Relaxed surfaces of CsK5Mg6F18 (C2/m)

Miller indices refer to the conventional cell with roughly a = 11.3 Å, b = 8.0 Å, c = 8.9 Å, beta = 108.4°. A slab's termination, or an adsorbate's site, needn't be the most stable one. Unless it was free, the lattice is the bulk crystal's, which may come from another functional.

A (010) slab (3 Cs, 54 F, 15 K and 18 Mg atoms), relaxed in r2SCAN+rVV10 with the first 30 atoms held:
90
Lattice="8.9425 0 0 3.5783 10.7334 0 0 0 26.4328" pbc="T T F"
K 0 0 12.189
F 6.236 0.907 12.189
K 3.588 1.784 12.189
F 0.876 2.63 12.189
K 7.143 3.58 12.189
F 4.549 4.452 12.189
Cs 1.789 5.367 12.189
F 7.972 6.282 12.189
K 5.377 7.153 12.189
F 2.702 8.103 12.189
K 8.933 8.95 12.189
F 6.285 9.826 12.189
F 1.834 0.908 14.135
F 8.021 1.828 14.138
F 4.5 8.905 14.138
F 10.687 9.825 14.135
F 4.471 0 14.172
Mg 6.237 0.902 14.174
Mg 0.895 2.683 14.189
F 5.366 2.683 14.189
F 2.711 3.539 14.241
Mg 4.494 4.465 14.204
F 8.898 4.458 14.243
F 6.26 5.367 14.206
F 3.623 6.275 14.243
Mg 8.026 6.269 14.204
F 9.81 7.195 14.241
Mg 2.684 8.05 14.189
F 7.155 8.05 14.189
Mg 6.284 9.831 14.174
Cs 0 0 7.827
F 6.156 0.927 8.22
F 9.864 2.772 8.202
F 4.496 4.462 8.215
F 8.025 6.271 8.215
F 2.656 7.962 8.202
F 6.365 9.807 8.22
K 3.605 1.792 8.325
K 7.135 3.597 8.316
K 1.789 5.367 8.303
K 5.386 7.136 8.316
K 8.916 8.942 8.325
F 4.471 0 10.241
F 1.797 0.891 10.187
Mg 6.257 0.894 10.19
F 8.041 1.788 10.184
Mg 0.887 2.662 10.167
F 5.381 2.687 10.219
F 2.715 3.525 10.167
F 8.888 4.45 10.164
Mg 4.493 4.464 10.178
F 6.26 5.367 10.198
F 3.633 6.283 10.164
Mg 8.028 6.269 10.178
F 9.806 7.208 10.167
F 7.14 8.046 10.219
Mg 2.691 8.071 10.167
F 4.479 8.945 10.184
Mg 6.264 9.839 10.19
F 10.724 9.843 10.187
Cs 0 0 16.236
F 6.181 0.917 16.181
K 3.582 1.795 16.242
F 9.857 2.747 16.186
K 7.148 3.588 16.244
F 4.487 4.464 16.181
K 1.789 5.367 16.249
F 8.034 6.269 16.181
K 5.373 7.145 16.244
F 2.664 7.986 16.186
K 8.939 8.938 16.242
F 6.34 9.816 16.181
Mg 6.237 0.903 18.14
Mg 9.844 2.709 18.14
Mg 4.473 4.473 18.116
Mg 8.048 6.261 18.116
Mg 2.677 8.025 18.14
Mg 6.284 9.83 18.14
F 4.471 0 18.247
F 5.35 2.687 18.229
F 2.684 3.594 18.224
F 8.944 4.484 18.225
F 6.26 5.367 18.212
F 3.577 6.249 18.225
F 9.837 7.139 18.224
F 7.17 8.046 18.229
F 1.834 0.92 18.294
F 8.021 1.84 18.294
F 4.5 8.893 18.294
F 10.687 9.814 18.294

A (10-1) slab (3 Cs, 54 F, 15 K and 18 Mg atoms), relaxed in r2SCAN+rVV10 with the first 30 atoms held:
90
Lattice="7.9989 0 0 0 11.9992 0 0 0 26.4476" pbc="T T F"
K 0 0.011 12.191
K 3.999 0.009 12.19
F 1.983 2.002 12.198
F 6.016 2.002 12.198
K 0 3.993 12.206
K 3.999 3.995 12.207
F 2.051 5.954 12.206
F 5.948 5.954 12.206
Cs 0 8.002 12.198
K 3.999 8.002 12.198
F 2.051 10.049 12.191
F 5.948 10.049 12.191
F 3.999 2.055 14.138
F 1.946 0.01 14.152
F 6.053 0.01 14.152
F 0 2.025 14.183
Mg 1.984 2.019 14.181
Mg 6.014 2.019 14.181
F 2 4.002 14.198
F 5.999 4.002 14.198
Mg 2.015 5.985 14.215
F 3.999 5.98 14.214
Mg 5.984 5.985 14.215
F 2.054 7.994 14.245
F 5.945 7.994 14.245
F 0 10.041 14.238
Mg 2 10.002 14.198
F 3.999 9.963 14.158
Mg 5.999 10.002 14.198
F 0 5.949 14.258
Cs 3.999 3.989 7.837
F 1.923 1.927 8.231
F 6.075 1.927 8.231
F 1.925 6.062 8.212
F 6.074 6.062 8.212
F 2.022 10.02 8.22
F 5.977 10.02 8.22
K 0 0.007 8.319
K 0 3.982 8.347
K 0 8.01 8.312
K 3.999 8.039 8.311
K 3.999 11.986 8.334
F 2.007 0.006 10.232
F 5.992 0.006 10.232
F 0 2.005 10.25
Mg 1.998 1.997 10.201
F 3.999 1.983 10.206
Mg 6.001 1.997 10.201
F 1.998 3.991 10.192
F 6.001 3.991 10.192
F 0 5.934 10.195
Mg 2.015 5.984 10.178
F 3.999 5.997 10.176
Mg 5.984 5.984 10.178
F 2.063 8.007 10.173
F 5.935 8.007 10.173
Mg 2.014 10.022 10.182
F 3.999 10.024 10.208
Mg 5.985 10.022 10.182
F 0 10.056 10.157
Cs 3.999 0.011 16.246
F 1.941 2.061 16.189
F 6.058 2.061 16.189
K 0 4.014 16.244
K 3.999 4.013 16.248
F 2.013 5.992 16.188
F 5.986 5.992 16.188
F 1.946 9.954 16.198
F 6.053 9.954 16.198
K 0 0.009 16.254
K 0 7.985 16.26
K 3.999 7.984 16.256
Mg 1.982 2.027 18.149
Mg 6.017 2.027 18.149
Mg 2 5.999 18.123
Mg 5.999 5.999 18.123
F 1.994 4.015 18.242
F 6.005 4.015 18.242
F 0 6.002 18.211
F 3.999 6.001 18.219
F 1.994 7.988 18.236
F 6.005 7.988 18.236
Mg 1.984 9.981 18.153
Mg 6.015 9.981 18.153
F 1.942 0.005 18.299
F 6.057 0.005 18.299
F 0 2.03 18.256
F 3.999 2.062 18.302
F 3.999 9.948 18.309
F 0 9.975 18.261

A (201) slab (3 Cs, 54 F, 15 K and 18 Mg atoms), relaxed in r2SCAN+rVV10 with the first 30 atoms held:
90
Lattice="7.9989 0 0 3.9994 11.9988 0 0 0 26.4414" pbc="T T F"
F 2.054 2.043 12.207
F 5.945 2.043 12.207
K 3.999 4.004 12.208
K 7.999 4.005 12.206
F 2 5.996 12.199
F 5.999 5.996 12.199
K 3.999 7.987 12.192
K 7.999 7.989 12.19
F 6.053 9.95 12.191
F 9.944 9.95 12.191
Cs 3.999 11.996 12.199
K 7.999 11.996 12.199
F 7.999 5.936 14.146
F 2.051 0.004 14.246
F 5.948 0.004 14.246
Mg 2.015 2.013 14.216
F 3.999 2.012 14.221
Mg 5.984 2.013 14.216
F 2.016 3.996 14.199
F 5.982 3.996 14.199
Mg 2.015 5.979 14.182
F 3.999 5.98 14.177
Mg 5.984 5.979 14.182
F 5.948 7.988 14.151
F 10.05 7.988 14.151
F 3.999 9.955 14.238
Mg 5.999 9.995 14.199
F 7.999 10.035 14.16
Mg 9.999 9.995 14.199
F 7.999 2.056 14.252
Cs 3.999 4.01 7.84
F 1.925 1.938 8.213
F 6.073 1.938 8.213
F 6.079 6.071 8.232
F 9.919 6.071 8.232
F 6.005 9.978 8.22
F 9.992 9.978 8.22
K 7.999 4.018 8.349
K 3.999 8.012 8.329
K 7.999 7.992 8.325
K 3.999 11.99 8.314
K 7.999 11.957 8.311
Mg 2.015 2.015 10.179
F 3.999 2.001 10.177
Mg 5.984 2.015 10.179
F 7.999 2.065 10.197
F 2 4.007 10.195
F 5.999 4.007 10.195
F 3.999 6.021 10.2
Mg 6 6.001 10.203
Mg 9.997 6.001 10.203
F 6.003 7.992 10.232
F 9.994 7.992 10.232
F 3.999 9.94 10.164
Mg 6.015 9.976 10.182
F 7.999 9.974 10.202
Mg 9.983 9.976 10.182
F 6.063 11.991 10.174
F 9.934 11.991 10.174
F 7.999 5.989 10.258
F 2.004 2.007 16.189
F 5.995 2.007 16.189
K 3.999 3.985 16.246
K 7.999 3.985 16.248
F 2.061 5.938 16.189
F 5.938 5.938 16.189
Cs 7.999 7.986 16.247
F 5.945 10.043 16.198
F 10.052 10.043 16.198
K 3.999 0.015 16.256
K 7.999 0.014 16.262
K 3.999 7.99 16.255
Mg 2.001 1.999 18.124
Mg 5.998 1.999 18.124
Mg 2.017 5.97 18.149
Mg 5.982 5.97 18.149
F 1.991 0.011 18.237
F 6.008 0.011 18.237
F 3.999 1.991 18.219
F 7.999 2.002 18.212
F 2.007 3.983 18.242
F 5.992 3.983 18.242
Mg 5.983 10.016 18.154
Mg 10.014 10.016 18.154
F 7.999 5.936 18.302
F 3.999 5.969 18.257
F 5.942 7.993 18.299
F 10.056 7.993 18.299
F 3.999 10.021 18.262
F 7.999 10.05 18.309

A (112) slab (4 Cs, 72 F, 20 K and 24 Mg atoms), relaxed in r2SCAN+rVV10 with the first 36 atoms held:
120
Lattice="6.9281 0 0 -0.0023 16.9685 0 0 0 29.529" pbc="T T F"
F 2.313 9.855 13.045
F 2.315 12.756 13.05
F 2.363 1.454 13.133
F 2.314 4.252 13.137
F 2.3 7.057 13.119
F 2.354 15.525 13.128
Mg 1.164 2.849 13.944
K 4.619 2.833 13.939
F 4.619 5.655 13.929
Mg 1.146 8.46 13.914
K 4.62 8.477 13.92
F 4.672 11.316 13.882
Mg 1.154 14.139 13.929
K 4.618 14.139 13.929
F 4.564 16.962 13.976
F 0.011 4.252 14.739
F 6.925 7.058 14.721
F 6.875 9.855 14.725
F 6.882 12.753 14.73
F 6.925 1.455 14.813
F 6.921 15.522 14.808
Mg 5.783 5.653 15.535
K 2.312 0.003 15.572
Mg 5.766 0 15.589
F 2.31 2.826 15.562
K 2.309 5.65 15.551
F 2.301 8.411 15.559
Cs 2.309 11.311 15.562
Mg 5.773 11.311 15.562
F 2.318 14.21 15.565
F 4.624 4.198 16.311
F 4.626 7.1 16.315
F 4.61 1.401 16.385
F 4.665 9.868 16.394
F 4.671 12.766 16.399
F 4.622 15.564 16.403
F 1.814 5.686 7.697
F 2.172 0.011 7.795
F 2.17 11.259 7.839
Cs 4.562 5.676 8.21
K 4.483 16.96 8.808
K 4.491 11.302 8.851
Mg 1.072 0.005 9.215
F 4.449 2.79 9.153
F 4.469 8.545 9.173
F 4.45 14.115 9.153
Mg 1.025 5.666 9.31
Mg 1.069 11.293 9.257
F 6.909 1.45 9.726
F 6.914 15.515 9.716
F 6.914 9.889 9.838
F 6.912 12.717 9.794
F 6.923 4.219 9.858
F 0.002 7.109 9.882
F 2.381 -0.002 10.623
Mg 5.7 2.849 10.6
Mg 5.712 8.487 10.633
Mg 5.715 14.114 10.578
K 2.37 2.851 10.705
F 2.346 5.653 10.663
K 2.37 8.473 10.703
F 2.334 11.313 10.678
K 2.365 14.125 10.667
F 4.58 1.435 11.51
F 4.624 4.242 11.542
F 4.643 9.917 11.526
F 4.641 12.698 11.498
F 4.577 15.522 11.499
F 4.623 7.084 11.555
Mg 3.485 -0.001 12.314
Cs 6.913 0.005 12.313
F 0.017 2.893 12.274
Mg 3.491 5.657 12.31
F 0.005 8.486 12.278
Mg 3.495 11.309 12.291
K 6.885 11.297 12.332
F 0.012 14.071 12.252
K 6.867 5.658 12.36
K 0.04 2.837 17.116
K 0.035 8.458 17.111
Mg 3.449 2.824 17.158
F 0.015 5.655 17.183
Mg 3.454 8.458 17.173
K 0.047 14.154 17.158
Mg 3.455 14.166 17.186
F 6.907 16.964 17.239
F 6.872 11.316 17.278
F 2.262 1.439 17.95
F 2.314 4.223 17.973
F 2.323 7.059 17.977
F 2.259 9.821 18.045
F 2.298 12.799 18.049
F 2.305 15.562 17.954
F 4.622 2.682 18.762
Mg 1.178 5.647 18.837
F 4.633 8.615 18.769
K 4.575 11.341 18.793
F 4.62 14.158 18.803
K 4.57 16.948 18.768
Mg 1.21 11.324 18.927
Mg 1.22 16.964 18.872
Cs 4.57 5.647 19.274
F 0.096 4.108 19.574
F 0.105 7.197 19.57
F 0.012 1.315 19.746
F 0.028 12.735 19.705
F 0.06 15.538 19.664
F 0.004 9.998 19.791
Mg 5.875 2.766 20.188
Mg 5.879 8.528 20.2
Mg 5.872 14.157 20.238
F 2.503 0.013 20.294
F 2.506 11.316 20.33
F 2.153 5.641 20.466
K 2.392 2.8 20.612
K 2.394 8.499 20.622
K 2.444 14.159 20.634
F 4.735 3.113 21.535
F 4.736 8.159 21.538
F 4.759 14.194 21.645

A (310) slab (4 Cs, 72 F, 20 K and 24 Mg atoms), relaxed in r2SCAN+rVV10 with the first 36 atoms held:
120
Lattice="8.9425 0 0 1.7892 13.1438 0 0 0 29.5194" pbc="T T F"
F 6.286 0.3 13.122
F 8.124 2.546 13.126
F 0.893 4.76 13.115
F 2.658 6.941 13.096
F 4.442 9.095 13.051
F 6.277 11.338 13.059
K 1.776 2.19 13.922
Mg 8.07 4.39 13.937
K 5.364 6.57 13.924
Mg 2.659 8.75 13.911
F 7.198 8.717 13.889
K 8.953 10.95 13.927
Mg 6.259 13.142 13.924
F 10.73 13.142 13.924
F 3.531 4.423 13.959
F 9.836 8.38 14.734
F 2.604 10.594 14.722
F 4.442 12.84 14.726
F 4.451 1.802 14.789
F 6.286 4.045 14.797
F 8.071 6.2 14.753
F 3.531 7.975 15.548
K 7.163 1.456 15.562
Mg 4.47 3.649 15.557
F 8.941 3.649 15.557
K 1.777 5.842 15.553
Mg 8.07 8.013 15.558
Cs 5.364 10.221 15.557
Mg 2.659 12.429 15.556
F 7.198 12.467 15.567
F 2.653 3.253 16.317
F 4.488 5.496 16.325
F 0.869 1.098 16.362
F 6.286 7.602 16.388
F 8.124 9.847 16.392
F 9.836 12.062 16.381
F 5.008 10.486 7.684
F 7.038 1.521 7.793
F 1.653 5.981 7.834
Cs 7.127 8.801 8.219
K 8.854 0.082 8.814
K 3.441 4.467 8.821
F 5.198 6.627 9.135
Mg 6.196 2.231 9.211
F 1.637 2.295 9.165
F 8.881 11.102 9.168
Mg 9.767 6.638 9.286
Mg 4.367 11.031 9.269
F 4.431 1.808 9.717
F 6.276 4.043 9.721
F 8.035 6.184 9.808
F 9.87 8.417 9.837
F 4.443 12.804 9.825
F 2.666 10.587 9.874
F 7.216 1.4 10.62
Mg 2.618 1.491 10.591
Mg 6.217 5.896 10.579
F 5.4 10.212 10.634
Mg 9.795 10.256 10.627
K 8.98 3.621 10.693
F 1.793 5.823 10.69
K 3.617 8.002 10.686
K 7.208 12.359 10.685
F 0.901 1.06 11.52
F 2.625 3.3 11.502
F 4.446 5.527 11.505
F 6.274 7.66 11.503
F 8.064 9.852 11.527
F 9.869 12.034 11.548
F 3.55 0.674 12.253
Mg 8.084 0.698 12.308
Cs 5.358 2.935 12.303
Mg 2.677 5.116 12.32
F 7.208 5.157 12.262
K 8.905 7.333 12.344
F 1.781 9.478 12.277
Mg 6.289 9.465 12.268
K 3.532 11.707 12.347
K 3.617 0.718 17.123
K 7.184 5.073 17.125
K 1.814 9.463 17.132
Mg 0.884 2.927 17.157
F 5.364 2.917 17.224
Mg 4.44 7.282 17.169
F 8.946 7.289 17.185
Mg 8.051 11.713 17.178
F 3.531 11.728 17.27
F 6.278 0.376 17.926
F 8.057 2.561 17.928
F 0.839 4.728 18.025
F 2.66 6.953 17.988
F 4.398 9.089 18.021
F 6.284 11.388 18.053
F 1.757 2.057 18.746
K 8.908 0.017 18.753
F 5.406 6.626 18.767
K 7.12 8.801 18.769
F 8.942 11.02 18.803
Mg 6.347 2.127 18.854
Mg 9.822 6.59 18.857
Mg 4.504 10.899 18.918
Cs 3.525 4.395 19.283
F 8.017 6.309 19.632
F 9.782 8.459 19.556
F 4.559 1.637 19.67
F 6.436 3.972 19.68
F 2.7 10.565 19.705
F 4.446 12.691 19.774
Mg 2.778 1.347 20.194
Mg 6.338 5.779 20.191
Mg 9.891 10.192 20.222
F 7.343 1.343 20.29
F 5.49 10.06 20.321
F 1.67 5.974 20.468
K 9.008 3.562 20.612
K 3.638 7.986 20.629
K 7.26 12.316 20.633
F 2.111 2.372 21.514
F 5.232 6.228 21.537
F 9.032 10.843 21.657

A (11-1) slab (2 Cs, 36 F, 10 K and 12 Mg atoms), relaxed in r2SCAN+rVV10 with the first 24 atoms held:
60
Lattice="6.9281 0 0 0.0011 9.7963 0 0 0 27.7449" pbc="T T F"
F 4.673 1.586 12.438
Cs 2.311 3.266 12.443
Mg 5.775 3.266 12.443
F 6.876 4.946 12.449
K 4.621 6.542 12.438
Mg 1.147 6.559 12.442
F 2.311 8.164 12.443
K 0.001 9.787 12.448
Mg 3.475 9.77 12.444
F 0.006 7.373 13.846
F 4.63 8.974 13.845
F 2.314 0.75 13.899
F 6.876 2.429 13.899
F 4.666 4.098 13.885
F 2.304 5.778 13.888
F 4.629 6.535 15.2
Mg 5.784 8.179 15.248
F 0.001 0.001 15.271
Mg 1.147 1.619 15.294
K 4.621 1.624 15.277
F 2.302 3.263 15.342
K 0.002 4.899 15.271
Mg 3.466 4.899 15.271
K 2.311 8.174 15.265
F 2.337 0.787 8.429
F 4.646 4.068 8.421
F 0.038 7.326 8.463
K 4.515 1.705 9.38
K 6.817 4.974 9.419
K 2.207 8.24 9.447
F 2.138 3.385 9.523
F 6.743 0.12 9.587
F 4.457 6.659 9.595
Mg 1.205 1.569 9.685
Mg 3.534 4.875 9.679
Mg 5.835 8.124 9.712
F 6.824 2.492 10.871
F 2.222 5.81 10.863
F 4.543 9.028 10.907
F 2.221 0.751 11.121
F 4.639 4.18 11.111
F 6.856 7.421 11.175
F 6.842 2.456 16.54
F 2.273 5.753 16.581
F 4.572 9.061 16.557
F 2.186 0.87 16.829
F 4.519 4.138 16.791
F 6.865 7.447 16.787
Mg 5.808 3.221 17.938
F 6.814 4.955 17.943
Mg 1.192 6.512 17.94
F 4.416 1.787 18.034
Mg 3.506 9.78 17.975
F 2.161 8.282 18.124
K 6.792 0.109 18.211
K 2.145 3.377 18.213
Cs 4.606 6.501 19.159
F 6.892 2.467 19.256
F 1.996 5.741 19.433
F 4.582 9.202 19.383

A (001) slab (2 Cs, 36 F, 10 K and 12 Mg atoms), relaxed in r2SCAN+rVV10 with the first 30 atoms held:
60
Lattice="6.9281 0 0 2.3105 6.5314 0 0 0 33.3466" pbc="T T F"
F 4.61 0.877 13.769
F 6.935 2.391 13.768
F 2.364 4.054 13.769
F 4.567 5.741 13.768
F 0.046 0.033 15.22
K 2.31 1.633 15.221
Mg 5.774 1.633 15.221
F 4.574 3.234 15.221
Mg 3.465 4.899 15.221
Cs 6.929 4.899 15.221
F 4.613 0.875 16.674
F 6.938 2.389 16.673
F 2.363 4.057 16.674
F 4.566 5.744 16.673
K 0.002 0.001 18.06
Mg 3.456 0.013 18.073
F 2.314 1.636 18.075
Mg 1.164 3.254 18.073
K 4.619 3.265 18.06
F 6.925 4.896 18.128
F 4.619 0.817 19.463
F 6.939 2.436 19.463
F 2.31 4.082 19.463
F 4.61 5.729 19.463
F 4.624 3.269 20.797
F 9.235 6.529 20.85
K 2.309 1.632 20.865
Mg 5.783 1.621 20.853
Mg 3.456 4.911 20.853
K 6.93 4.9 20.865
F 6.943 2.458 8.408
F 4.633 5.726 8.408
K 2.19 1.548 9.378
K 6.806 4.812 9.392
F 4.451 3.147 9.577
F 9.062 6.406 9.581
Mg 5.821 1.666 9.666
Mg 3.511 4.932 9.666
F 4.508 0.752 10.825
F 2.212 4 10.825
F 6.839 2.377 11.123
F 4.522 5.655 11.123
F 6.943 4.908 12.3
Mg 3.449 0.008 12.354
F 2.321 1.641 12.358
Mg 1.158 3.249 12.354
K 4.592 3.246 12.401
K 9.216 6.515 12.407
F 4.574 0.79 22.169
F 2.27 4.048 22.169
F 6.866 2.325 22.386
F 4.482 5.698 22.386
Mg 3.489 0.023 23.526
Mg 1.185 3.282 23.526
F 6.79 4.801 23.482
F 2.15 1.52 23.716
K 9.056 6.402 23.765
Cs 4.595 3.249 24.699
F 4.5 0.525 25.007
F 1.996 4.068 25.007
